Relaxed crystal structures

SrCa2F6 (P-3m1), relaxed in r2SCAN:
{"group": "P-3m1", "cell": {"a": 3.935, "c": 9.6}, "sites": [["Sr", "1a", 0, 0, 0], ["Ca", "2d", "1/3", "2/3", 0.3404], ["F", "2c", 0, 0, 0.2628], ["F", "2d", "1/3", "2/3", 0.5818], ["F", "2d", "1/3", "2/3", 0.0952]]}

SrCa2F6 (I4/mmm), relaxed in r2SCAN:
{"group": "I4/mmm", "cell": {"a": 3.92, "c": 16.743}, "sites": [["Sr", "2a", 0, 0, 0], ["Ca", "4e", 0, 0, 0.3302], ["F", "4d", 0, 0.5, 0.25], ["F", "8g", 0, 0.5, 0.0892]]}

SrCa2Br2F4 (I4/mmm), relaxed in r2SCAN:
{"group": "I4/mmm", "cell": {"a": 3.943, "c": 21.952}, "sites": [["Sr", "2a", 0, 0, 0], ["Ca", "4e", 0, 0, 0.3727], ["Br", "4e", 0, 0, 0.1879], ["F", "8g", 0, 0.5, 0.0673]]}

SrCa2F6 (P-3m1), relaxed in HSEsol:
{"group": "P-3m1", "cell": {"a": 3.905, "c": 9.53}, "sites": [["Sr", "1a", 0, 0, 0], ["Ca", "2d", "1/3", "2/3", 0.3401], ["F", "2c", 0, 0, 0.2622], ["F", "2d", "1/3", "2/3", 0.5818], ["F", "2d", "1/3", "2/3", 0.0947]]}

Sr2Ca3F10 (R-3m), relaxed in r2SCAN:
{"group": "R-3m", "cell": {"a": 3.953, "c": 48.21}, "sites": [["Ca", "3a", 0, 0, 0], ["Ca", "6c", 0, 0, 0.3967], ["Sr", "6c", 0, 0, 0.2025], ["F", "6c", 0, 0, 0.048], ["F", "6c", 0, 0, 0.1495], ["F", "6c", 0, 0, 0.2547], ["F", "6c", 0, 0, 0.3487], ["F", "6c", 0, 0, 0.4454]]}

Sr2Ca4OF10 (R-3m), relaxed in r2SCAN:
{"group": "R-3m", "cell": {"a": 3.855, "c": 56.686}, "sites": [["O", "3a", 0, 0, 0], ["Sr", "6c", 0, 0, 0.3082], ["Ca", "6c", 0, 0, 0.1391], ["Ca", "6c", 0, 0, 0.4172], ["F", "6c", 0, 0, 0.2632], ["F", "6c", 0, 0, 0.3753], ["F", "6c", 0, 0, 0.4586], ["F", "6c", 0, 0, 0.0976], ["F", "6c", 0, 0, 0.1805]]}

Sr2Ca3SF8 (P-3m1), relaxed in r2SCAN:
{"group": "P-3m1", "cell": {"a": 3.979, "c": 16.241}, "sites": [["S", "1a", 0, 0, 0], ["Sr", "2d", "1/3", "2/3", 0.1129], ["Ca", "1b", 0, 0, 0.5], ["Ca", "2d", "1/3", "2/3", 0.687], ["F", "2d", "1/3", "2/3", 0.2679], ["F", "2d", "1/3", "2/3", 0.8311], ["F", "2d", "1/3", "2/3", 0.5449], ["F", "2c", 0, 0, 0.3579]]}

SrCa2(OH)F5 (R-3m), relaxed in r2SCAN:
{"group": "R-3m", "cell": {"a": 3.893, "c": 62.352}, "sites": [["Sr", "6c", 0, 0, 0.0391], ["Ca", "6c", 0, 0, 0.1915], ["Ca", "6c", 0, 0, 0.4254], ["O", "6c", 0, 0, 0.313], ["H", "6c", 0, 0, 0.3284], ["F", "6c", 0, 0, 0.0797], ["F", "6c", 0, 0, 0.3877], ["F", "6c", 0, 0, 0.4629], ["F", "6c", 0, 0, 0.229], ["F", "6c", 0, 0, 0.154]]}

Sr2Ca3F10 (R-3m), relaxed in r2SCAN:
{"group": "R-3m", "cell": {"a": 3.906, "c": 51.161}, "sites": [["Ca", "3a", 0, 0, 0], ["Ca", "6c", 0, 0, 0.2729], ["Sr", "6c", 0, 0, 0.4578], ["F", "6c", 0, 0, 0.0456], ["F", "6c", 0, 0, 0.1426], ["F", "6c", 0, 0, 0.3185], ["F", "6c", 0, 0, 0.2271], ["F", "6c", 0, 0, 0.4087]]}

SrCa2(OH)F5 (P3m1), relaxed in r2SCAN:
{"group": "P3m1", "cell": {"a": 4.033, "c": 9.425}, "sites": [["Sr", "1a", 0, 0, 0], ["Ca", "1b", "1/3", "2/3", 0.3386], ["Ca", "1c", "2/3", "1/3", 0.6472], ["F", "1a", 0, 0, 0.2635], ["F", "1a", 0, 0, 0.7404], ["O", "1b", "1/3", "2/3", 0.589], ["H", "1b", "1/3", "2/3", 0.6911], ["F", "1c", "2/3", "1/3", 0.4067], ["F", "1b", "1/3", "2/3", 0.0914], ["F", "1c", "2/3", "1/3", 0.9021]]}
